Relaxed structures from a DFT study of self-trapped holes (a peroxide at charge +2) in amorphous In-Ga oxide (In:Ga = 1:2)

They can include metastable forms and reference structures, such as a clean host or a free molecule. Learned potentials proposed many of the starting structures, and made any amorphous part.

A periodic cell (Ga48In24O108, charge +2), relaxed in r2SCAN:
180
Lattice="13.1035 0 0 0 13.1035 0 0 0 13.1035" pbc="T T T"
O 3.082 9.993 0.022
O 5.254 1.172 0.073
O 3.05 12.847 0.119
Ga 4.525 6.228 0.225
In 9.252 10.405 0.208
O 0.681 8.245 0.475
O 0.518 11.175 0.846
O 8.548 8.543 0.883
Ga 3.359 1.331 1.038
In 7.072 1.518 0.992
O 6.421 6.501 0.962
O 5.936 9.494 1.034
O 6.095 3.446 1.134
O 10.838 0.765 1.192
O 8.664 2.836 1.181
In 7.886 4.884 1.245
O 9.737 5.979 1.208
O 3.646 7.768 1.217
Ga 11.705 5.334 1.465
Ga 4.167 9.557 1.482
O 10.991 10.01 1.537
Ga 0.377 3.103 1.585
O 11.569 3.439 1.728
O 8.992 11.834 1.677
Ga 6.93 8.11 1.755
O 4.124 5.333 1.912
O 1.629 1.835 2.006
Ga 10.181 2.315 2.064
In 10.165 7.997 2.127
O 0.444 4.811 2.271
O 11.976 6.954 2.344
Ga 0.534 7.79 2.295
In 10.978 12.01 2.362
O 6.953 0.236 2.619
Ga 5.419 4.283 2.62
O 4.04 1.147 2.707
In 1.228 11.006 2.809
O 3.232 10.137 2.915
Ga 3.613 6.807 2.978
O 1.808 6.856 3.26
O 0.199 9.293 3.305
Ga 8.084 12.035 3.264
O 7.098 4.886 3.354
O 7.689 7.774 3.373
O 12.669 12.348 3.39
O 4.899 8.113 3.539
Ga 2.451 1.234 3.641
O 9.577 2.333 3.816
O 2.065 12.53 3.9
Ga 0.68 5.44 4.035
In 5.489 0.448 4.087
O 4.935 3.256 4.099
O 10.12 8.691 4.126
O 7.524 10.508 4.158
O 9.738 12.382 4.199
O 4.415 5.848 4.533
Ga 4.288 9.618 4.488
O 6.1 2.509 4.606
In 6.32 6.686 4.576
O 4.915 11.468 4.691
O 1.103 1.643 4.808
Ga 8.389 8.913 4.791
In 8.124 3.599 4.862
In 12.03 8.895 4.905
O 12.559 4.127 4.973
O 2.049 4.345 5.001
O 12.9 6.813 5.036
Ga 0.177 13.063 4.964
O 9.781 5.189 5.256
O 3.831 0.94 5.371
In 10.062 1.079 5.405
Ga 3.854 4.337 5.355
O 7.095 12.914 5.401
O 2.835 9.831 5.67
O 11.644 10.888 5.688
Ga 6.494 11.088 5.721
In 3.026 11.995 5.683
Ga 0.806 3.153 5.756
Ga 9.917 11.356 5.824
O 5.695 9.316 5.903
O 7.713 7.526 5.957
O 12.016 0.857 6.054
Ga 11.384 4.858 6.184
O 0.99 12.153 6.349
O 7.266 4.924 6.367
O 8.817 10.015 6.394
O 8.637 2.213 6.465
Ga 8.756 6.087 6.489
O 4.595 3.616 6.822
Ga 0.342 7.144 6.79
Ga 4.532 1.738 6.864
O 12.708 8.798 6.886
O 9.444 12.735 6.949
Ga 7.616 0.331 7.192
O 2.123 7.49 7.206
O 5.115 6.54 7.261
Ga 5.839 8.32 7.446
Ga 2.676 9.288 7.392
In 12.851 10.856 7.432
O 0.495 2.832 7.536
O 12.555 5.705 7.478
O 10.675 3.875 7.598
O 6.794 11.464 7.618
O 3.669 11.967 7.617
O 5.995 1.139 7.752
Ga 12.652 1.273 7.788
Ga 6.217 5.055 7.888
O 2.501 4.785 8.033
O 9.716 6.33 7.993
Ga 3.373 6.384 7.955
O 3.191 1.619 8.173
Ga 9.515 2.511 8.196
Ga 8.336 10.267 8.233
O 4.238 8.965 8.369
O 1.479 10.147 8.514
O 11.049 1.447 8.629
O 7.181 8.839 8.569
Ga 2.58 13.061 8.696
O 0.674 0.121 8.821
O 8.352 1.142 8.88
In 0.538 4.539 8.869
In 5.142 11.367 9.04
O 9.819 9.208 9.077
O 11.678 11.371 9.089
In 3.676 3.39 9.164
O 5.738 3.867 9.183
Ga 10.432 4.965 9.183
O 7.101 6.13 9.165
In 8.705 7.508 9.409
O 8.713 11.513 9.581
In 10.245 12.941 9.583
In 6.518 1.885 9.724
O 9.077 3.708 9.664
O 3.717 6.594 9.756
O 11.983 4.159 10.087
O 0.721 6.335 10.147
O 3.421 12.173 10.097
Ga 11.011 10.019 10.173
Ga 4.163 8.416 10.295
Ga 1.154 9.799 10.263
O 6.146 12.866 10.44
O 2.134 4.019 10.565
O 10.288 6.338 10.578
O 5.232 9.931 10.573
Ga 0.408 0.006 10.703
O 12.604 9.048 10.747
O 4.576 2.192 10.755
Ga 2.362 5.906 10.85
O 2.404 8.662 10.973
Ga 7.771 12.216 11.011
O 1.818 1.108 11.086
In 6.529 5.933 11.112
O 11.809 0.356 11.19
In 12.223 6.93 11.314
O 0.983 11.38 11.267
In 4.254 0.242 11.52
Ga 8.758 3.404 11.482
O 7.98 7.659 11.453
O 9.124 0.251 11.566
O 7.149 2.536 11.715
O 5.149 7.548 11.775
Ga 1.902 2.724 11.887
Ga 11.957 3.736 11.882
O 10.755 10.707 11.874
In 6.489 9.166 12.046
O 10.403 2.749 12.103
O 5.074 4.867 12.087
O 8.302 5.096 12.199
O 7.578 10.891 12.225
Ga 5.158 3.044 12.435
Ga 9.435 6.779 12.397
Ga 10.603 0.894 12.462
O 2.703 6.345 12.549
O 12.047 5.352 12.74
O 10.914 7.927 12.688
O 0.295 2.945 12.78
Ga 2.4 8.187 12.865
Ga 1.973 11.445 12.862
In 12.297 9.722 13.004
O 3.284 2.856 13.088

A periodic cell (Ga48In24O108, charge +2), relaxed in HSE06:
180
Lattice="13.1035 0 0 0 13.1035 0 0 0 13.1035" pbc="T T T"
O 3.109 10.007 0.018
O 5.294 1.197 0.086
O 3.076 12.868 0.097
Ga 4.517 6.237 0.219
In 9.258 10.411 0.207
O 0.698 8.272 0.487
O 0.556 11.174 0.836
O 6.443 6.499 0.946
O 8.586 8.554 0.89
Ga 3.375 1.338 1.041
O 5.945 9.485 1.017
In 7.034 1.55 1.112
O 6.11 3.478 1.148
O 10.807 0.759 1.185
O 8.651 2.826 1.192
O 9.744 5.985 1.219
O 3.653 7.781 1.213
In 7.908 4.887 1.254
Ga 11.707 5.331 1.461
Ga 4.18 9.562 1.484
O 11.009 10.03 1.529
Ga 0.376 3.103 1.577
O 11.567 3.432 1.725
Ga 6.962 8.11 1.717
O 8.989 11.805 1.696
O 4.135 5.356 1.898
O 1.633 1.84 1.999
Ga 10.177 2.315 2.065
In 10.202 8.011 2.109
O 0.429 4.802 2.273
O 11.987 6.956 2.325
Ga 0.54 7.791 2.297
In 10.965 12.018 2.366
O 6.929 0.2 2.649
Ga 5.438 4.336 2.627
O 4.023 1.095 2.714
In 1.223 11.001 2.802
O 3.239 10.157 2.906
Ga 3.61 6.812 2.969
O 1.809 6.842 3.242
O 0.209 9.291 3.312
Ga 8.08 12.017 3.277
O 7.118 4.905 3.363
O 7.652 7.812 3.363
O 12.655 12.34 3.386
Ga 2.427 1.198 3.625
O 4.855 8.117 3.565
O 9.567 2.331 3.814
O 2.038 12.506 3.923
O 4.954 3.236 4.049
Ga 0.684 5.433 4.029
In 5.471 0.427 4.116
O 10.125 8.679 4.107
O 7.531 10.511 4.191
O 9.729 12.384 4.2
O 6.101 2.507 4.532
O 4.456 5.811 4.493
Ga 4.262 9.628 4.496
In 6.311 6.731 4.561
O 4.895 11.459 4.723
O 1.103 1.629 4.806
Ga 8.4 8.907 4.786
In 8.12 3.606 4.876
In 12.026 8.896 4.892
O 12.571 4.126 4.977
O 2.055 4.338 4.984
O 12.914 6.815 5.014
Ga 0.162 13.053 4.963
Ga 3.866 4.305 5.307
O 9.789 5.17 5.271
O 3.826 0.916 5.383
In 10.054 1.079 5.399
O 7.068 12.901 5.422
Ga 0.817 3.146 5.746
O 2.825 9.839 5.686
O 11.621 10.871 5.693
Ga 6.478 11.073 5.737
In 3.001 11.994 5.712
Ga 9.901 11.356 5.827
O 7.736 7.502 5.918
O 5.689 9.295 5.902
O 12.004 0.863 6.042
Ga 11.389 4.833 6.188
O 7.29 4.906 6.413
O 8.827 10.002 6.405
O 0.958 12.142 6.354
O 8.648 2.219 6.454
Ga 8.764 6.077 6.49
O 4.551 3.58 6.78
Ga 0.343 7.137 6.764
Ga 4.51 1.724 6.876
O 12.711 8.79 6.855
O 9.426 12.744 6.929
Ga 7.607 0.334 7.192
O 2.12 7.471 7.192
O 5.12 6.536 7.287
Ga 2.651 9.269 7.395
In 12.834 10.835 7.423
O 0.487 2.835 7.523
O 12.561 5.703 7.463
Ga 5.807 8.331 7.46
O 10.683 3.87 7.606
O 6.774 11.433 7.628
O 3.634 11.972 7.645
O 5.975 1.114 7.758
Ga 12.649 1.275 7.777
Ga 6.241 5.08 7.923
O 9.701 6.322 8.007
Ga 3.372 6.381 7.963
O 2.496 4.788 8.061
O 3.182 1.623 8.192
Ga 9.517 2.506 8.191
Ga 8.327 10.245 8.236
O 4.209 8.944 8.366
O 7.187 8.801 8.55
O 1.448 10.119 8.511
O 11.041 1.426 8.614
Ga 2.571 13.079 8.732
O 0.668 0.134 8.828
O 8.335 1.156 8.861
In 0.533 4.546 8.861
In 5.135 11.408 9.044
O 5.707 3.839 9.127
O 9.795 9.199 9.118
O 11.666 11.35 9.078
In 3.664 3.388 9.167
Ga 10.435 4.963 9.184
O 7.106 6.104 9.234
In 8.7 7.493 9.423
O 8.71 11.525 9.552
In 10.254 12.93 9.58
In 6.513 1.9 9.704
O 9.097 3.704 9.661
O 3.694 6.611 9.761
O 11.992 4.162 10.084
O 3.445 12.212 10.12
O 0.709 6.324 10.165
Ga 11.011 10.011 10.181
Ga 4.153 8.421 10.293
Ga 1.146 9.807 10.267
O 6.158 12.873 10.446
O 5.243 9.928 10.531
O 2.145 4.024 10.575
O 10.295 6.34 10.583
Ga 0.402 0.017 10.708
O 4.584 2.196 10.758
O 12.604 9.052 10.759
Ga 2.357 5.905 10.852
O 2.406 8.688 10.981
Ga 7.784 12.218 10.995
O 1.795 1.124 11.085
O 11.804 0.347 11.194
In 6.558 5.968 11.183
In 12.22 6.93 11.316
O 1.001 11.394 11.261
O 9.139 0.248 11.532
In 4.299 0.264 11.535
Ga 8.757 3.418 11.471
O 7.989 7.672 11.474
O 7.131 2.595 11.659
O 5.154 7.57 11.772
Ga 1.914 2.728 11.893
Ga 11.958 3.739 11.877
O 10.76 10.69 11.883
In 6.478 9.193 12.024
O 10.4 2.756 12.1
O 5.088 4.881 12.093
O 8.328 5.105 12.217
O 7.602 10.883 12.201
Ga 5.196 3.055 12.42
Ga 9.453 6.784 12.404
Ga 10.593 0.902 12.452
O 2.709 6.369 12.541
O 12.037 5.351 12.736
O 10.934 7.921 12.695
O 0.303 2.964 12.778
Ga 2.005 11.457 12.849
Ga 2.409 8.208 12.865
In 12.311 9.733 13.01
O 3.305 2.847 13.081

A periodic cell (Ga48In24O108, charge +1, net moment 1 μB), relaxed in r2SCAN:
180
Lattice="13.1035 0 0 0 13.1035 0 0 0 13.1035" pbc="T T T"
O 3.053 10.024 0.016
O 5.401 1.154 0.077
Ga 4.507 6.245 0.13
O 3.047 12.875 0.057
In 9.288 10.308 0.191
O 0.662 8.25 0.45
O 8.453 8.524 0.941
O 0.524 11.214 0.857
O 5.913 9.535 1.013
O 10.859 0.739 1.145
Ga 3.338 1.304 1.059
O 6.33 6.543 1.058
O 8.605 2.797 1.229
O 6.04 3.465 1.15
O 3.637 7.802 1.19
In 7.785 4.848 1.311
O 9.691 5.941 1.256
In 6.936 1.534 1.485
Ga 11.702 5.327 1.482
Ga 4.147 9.605 1.47
Ga 0.41 3.102 1.624
O 11.02 9.937 1.55
O 9.087 11.76 1.641
O 11.586 3.43 1.716
O 4.47 5.45 1.936
Ga 6.826 8.199 1.909
Ga 10.194 2.292 2.003
O 1.707 1.885 2.054
In 10.095 7.939 2.171
O 0.441 4.824 2.288
O 11.975 6.976 2.317
Ga 0.531 7.844 2.289
In 11.047 11.982 2.344
O 6.833 12.885 2.54
O 4.187 1.023 2.623
In 1.285 11.129 2.837
Ga 5.398 3.769 2.889
O 3.253 10.192 2.927
Ga 3.674 6.876 2.965
O 1.841 6.877 3.183
Ga 8.145 11.832 3.209
O 0.253 9.366 3.288
O 6.974 4.865 3.409
O 7.741 7.693 3.405
O 5.014 8.2 3.42
O 12.707 12.427 3.389
Ga 2.784 1.621 3.724
O 6.522 2.351 3.694
O 3.762 3.399 3.694
O 9.678 2.254 3.776
O 2.12 12.727 3.898
Ga 0.64 5.511 4.026
In 5.62 0.417 4.11
O 10.132 8.664 4.16
O 7.537 10.388 4.178
O 9.751 12.289 4.176
Ga 4.342 9.636 4.484
O 4.337 6.034 4.596
In 6.334 6.585 4.574
In 8.11 3.455 4.744
O 4.963 11.455 4.733
Ga 0.401 0.142 4.859
O 1.32 1.844 4.857
O 12.47 4.125 4.913
Ga 8.404 8.824 4.855
In 12.065 8.94 4.88
O 12.878 6.884 4.988
Ga 3.65 4.455 5.207
O 9.747 5.148 5.225
O 3.99 0.995 5.34
O 1.836 4.729 5.316
In 10.166 1.013 5.356
O 7.168 12.848 5.435
In 3.077 12.044 5.649
O 2.876 9.845 5.659
O 11.645 10.875 5.696
Ga 0.745 3.278 5.791
Ga 6.536 11.043 5.759
Ga 9.915 11.308 5.826
O 5.714 9.27 5.902
O 12.146 0.951 5.956
O 7.689 7.448 6
Ga 11.343 4.854 6.156
O 7.259 4.81 6.314
O 1.033 12.204 6.281
O 8.697 2.151 6.408
O 8.807 9.98 6.425
O 4.655 3.717 6.541
Ga 8.72 5.976 6.497
Ga 0.363 7.146 6.743
Ga 4.554 1.882 6.84
O 12.799 8.83 6.852
O 9.518 12.72 6.934
Ga 7.685 0.395 7.139
O 2.14 7.473 7.21
O 5.099 6.531 7.27
O 12.568 5.704 7.424
Ga 5.847 8.282 7.444
Ga 2.689 9.275 7.371
In 12.914 10.907 7.386
O 0.488 2.865 7.561
O 10.692 3.867 7.59
O 6.79 11.403 7.649
O 3.684 12 7.604
O 6.046 1.23 7.662
Ga 12.705 1.269 7.732
Ga 6.125 4.973 7.766
Ga 3.367 6.338 7.952
O 9.716 6.285 7.974
O 3.212 1.667 8.125
O 2.529 4.735 8.116
Ga 9.551 2.492 8.16
Ga 8.326 10.226 8.262
O 4.255 8.993 8.371
O 1.51 10.156 8.504
O 11.086 1.417 8.551
O 7.173 8.787 8.597
Ga 2.633 13.102 8.698
O 0.708 0.096 8.765
O 8.378 1.132 8.831
In 0.519 4.559 8.87
In 5.13 11.321 9.03
O 5.628 3.82 9.077
O 7.102 6.02 9.088
O 9.809 9.156 9.112
O 11.706 11.342 9.062
Ga 10.435 4.934 9.184
In 3.606 3.333 9.306
In 8.687 7.445 9.395
In 10.267 12.927 9.52
O 8.759 11.485 9.567
In 6.519 1.882 9.662
O 9.115 3.666 9.659
O 3.69 6.612 9.757
O 11.988 4.147 10.105
O 0.685 6.35 10.149
O 3.469 12.223 10.108
Ga 1.144 9.798 10.243
Ga 11.012 10.014 10.159
Ga 4.159 8.415 10.292
O 6.204 12.834 10.397
Ga 0.404 0.017 10.647
O 2.095 4.041 10.643
O 10.261 6.291 10.575
O 5.226 9.914 10.612
O 4.593 2.126 10.766
Ga 2.329 5.925 10.847
O 12.603 9.04 10.753
O 1.764 1.172 10.99
In 6.512 5.831 11.022
O 2.398 8.669 10.974
Ga 7.817 12.19 11.003
O 11.808 0.363 11.139
O 0.978 11.391 11.238
In 12.176 6.935 11.32
O 7.942 7.586 11.441
O 9.144 0.273 11.476
O 7.091 2.686 11.538
Ga 8.76 3.397 11.484
In 4.416 0.178 11.574
O 5.155 7.502 11.767
Ga 1.91 2.7 11.934
Ga 11.965 3.727 11.906
O 10.785 10.711 11.871
O 10.398 2.75 12.133
O 5.07 4.831 12.071
In 6.509 9.117 12.061
O 7.642 10.821 12.173
O 8.27 5.078 12.25
Ga 10.597 0.87 12.424
Ga 5.262 2.984 12.446
Ga 9.394 6.716 12.407
O 2.681 6.352 12.553
O 12.021 5.358 12.748
O 10.82 7.925 12.661
O 0.303 2.946 12.819
Ga 1.954 11.478 12.835
Ga 2.386 8.212 12.862
In 12.313 9.736 13.009
O 3.333 2.809 13.081

A periodic cell (Ga48In24O108, charge +1, net moment 1 μB), relaxed in HSE06:
180
Lattice="13.1035 0 0 0 13.1035 0 0 0 13.1035" pbc="T T T"
O 3.091 10.024 0.018
O 5.444 1.166 0.074
Ga 4.522 6.271 0.115
O 3.065 12.886 0.05
In 9.295 10.321 0.179
O 0.678 8.276 0.46
O 0.563 11.204 0.849
O 8.516 8.509 0.896
O 5.93 9.507 0.983
O 10.819 0.73 1.142
Ga 3.316 1.302 1.077
O 6.326 6.517 1.052
O 8.597 2.803 1.249
O 6.043 3.466 1.183
O 3.642 7.801 1.188
In 7.778 4.853 1.318
O 9.688 5.947 1.273
In 6.94 1.54 1.497
Ga 11.692 5.323 1.476
Ga 4.171 9.589 1.485
O 11.036 9.957 1.535
Ga 0.406 3.105 1.621
O 11.583 3.422 1.712
O 9.078 11.719 1.663
Ga 6.884 8.165 1.807
O 4.443 5.449 1.922
Ga 10.188 2.295 2.007
O 1.703 1.892 2.063
In 10.132 7.954 2.15
O 0.421 4.816 2.294
O 11.982 6.976 2.299
Ga 0.529 7.849 2.289
In 11.031 11.985 2.352
O 4.179 1.008 2.631
O 6.846 12.908 2.564
In 1.283 11.126 2.833
Ga 5.432 3.734 2.933
O 3.256 10.214 2.914
Ga 3.653 6.894 2.971
O 1.829 6.867 3.169
Ga 8.139 11.835 3.225
O 0.255 9.366 3.295
O 6.972 4.871 3.431
O 7.708 7.746 3.365
O 4.951 8.216 3.433
O 12.697 12.42 3.381
Ga 2.789 1.616 3.739
O 6.541 2.344 3.728
O 3.779 3.389 3.691
O 9.684 2.263 3.783
O 2.105 12.71 3.916
Ga 0.631 5.505 4.025
In 5.612 0.409 4.122
O 10.13 8.658 4.136
O 7.546 10.413 4.224
O 9.746 12.3 4.177
In 6.315 6.645 4.514
Ga 4.313 9.648 4.493
O 4.349 6.024 4.573
In 8.123 3.47 4.761
Ga 8.407 8.829 4.843
O 4.944 11.456 4.758
Ga 0.394 0.132 4.856
O 1.32 1.833 4.859
O 12.476 4.125 4.925
In 12.054 8.944 4.868
O 12.876 6.885 4.972
Ga 3.655 4.454 5.193
O 9.75 5.123 5.237
O 3.989 0.989 5.348
In 10.181 1.018 5.345
O 1.84 4.715 5.295
O 7.133 12.849 5.467
O 2.86 9.86 5.673
O 11.618 10.861 5.699
In 3.057 12.05 5.672
Ga 0.752 3.271 5.787
Ga 6.508 11.039 5.782
Ga 9.893 11.314 5.832
O 7.702 7.418 5.931
O 5.699 9.242 5.886
O 12.146 0.959 5.952
Ga 11.344 4.838 6.164
O 1.005 12.197 6.286
O 8.719 2.155 6.404
O 7.293 4.77 6.372
O 8.827 9.961 6.437
O 4.635 3.713 6.528
Ga 8.716 5.968 6.49
Ga 0.356 7.142 6.722
Ga 4.553 1.891 6.844
O 12.798 8.826 6.822
O 9.506 12.744 6.906
Ga 7.71 0.493 7.099
O 2.131 7.457 7.195
O 5.1 6.523 7.298
O 12.568 5.707 7.417
Ga 5.805 8.294 7.448
Ga 2.659 9.259 7.368
In 12.896 10.889 7.373
O 0.48 2.871 7.555
O 10.703 3.865 7.603
O 3.653 12.015 7.624
O 6.046 1.233 7.662
Ga 12.709 1.27 7.73
O 6.732 11.305 7.661
Ga 6.146 4.984 7.795
Ga 3.361 6.337 7.958
O 9.706 6.281 7.97
O 3.222 1.681 8.139
O 2.518 4.741 8.139
Ga 9.572 2.495 8.18
Ga 8.299 10.2 8.26
O 4.22 8.97 8.362
O 1.479 10.131 8.499
O 11.089 1.394 8.55
O 7.178 8.728 8.568
Ga 2.631 0.027 8.723
O 0.712 0.117 8.778
O 8.373 1.161 8.823
In 0.514 4.566 8.863
O 5.612 3.795 9.049
O 11.694 11.322 9.048
In 5.114 11.355 9.033
O 7.113 5.985 9.14
Ga 10.44 4.944 9.185
O 9.777 9.152 9.152
In 3.607 3.341 9.312
In 8.685 7.425 9.397
O 8.744 11.501 9.524
In 10.275 12.91 9.517
In 6.517 1.893 9.66
O 9.142 3.672 9.669
O 3.663 6.622 9.76
O 11.998 4.152 10.104
O 3.491 12.264 10.123
O 0.674 6.337 10.169
Ga 1.136 9.804 10.245
Ga 11.015 9.998 10.159
Ga 4.142 8.415 10.282
O 6.208 12.845 10.401
O 10.266 6.299 10.572
O 5.225 9.909 10.569
Ga 0.408 0.02 10.657
O 2.114 4.043 10.655
O 4.603 2.14 10.776
O 12.604 9.039 10.757
Ga 2.321 5.923 10.852
O 1.752 1.183 11
O 2.397 8.691 10.981
Ga 7.822 12.188 10.976
O 11.81 0.345 11.146
In 6.539 5.85 11.069
O 1.002 11.398 11.238
In 12.169 6.927 11.32
O 7.942 7.592 11.444
O 9.162 0.249 11.457
O 7.101 2.71 11.522
Ga 8.769 3.415 11.483
In 4.44 0.207 11.588
O 5.161 7.515 11.751
Ga 1.92 2.706 11.939
Ga 11.968 3.727 11.903
O 10.792 10.689 11.871
In 6.5 9.138 12.015
O 10.401 2.747 12.129
O 5.093 4.839 12.087
O 7.66 10.813 12.143
O 8.29 5.089 12.267
Ga 10.595 0.871 12.415
Ga 9.393 6.741 12.426
Ga 5.275 2.99 12.456
O 2.696 6.373 12.545
O 12.011 5.351 12.747
O 10.848 7.911 12.665
O 0.312 2.96 12.819
Ga 1.992 11.472 12.831
Ga 2.395 8.227 12.863
In 12.328 9.744 13.009
O 3.343 2.789 13.086
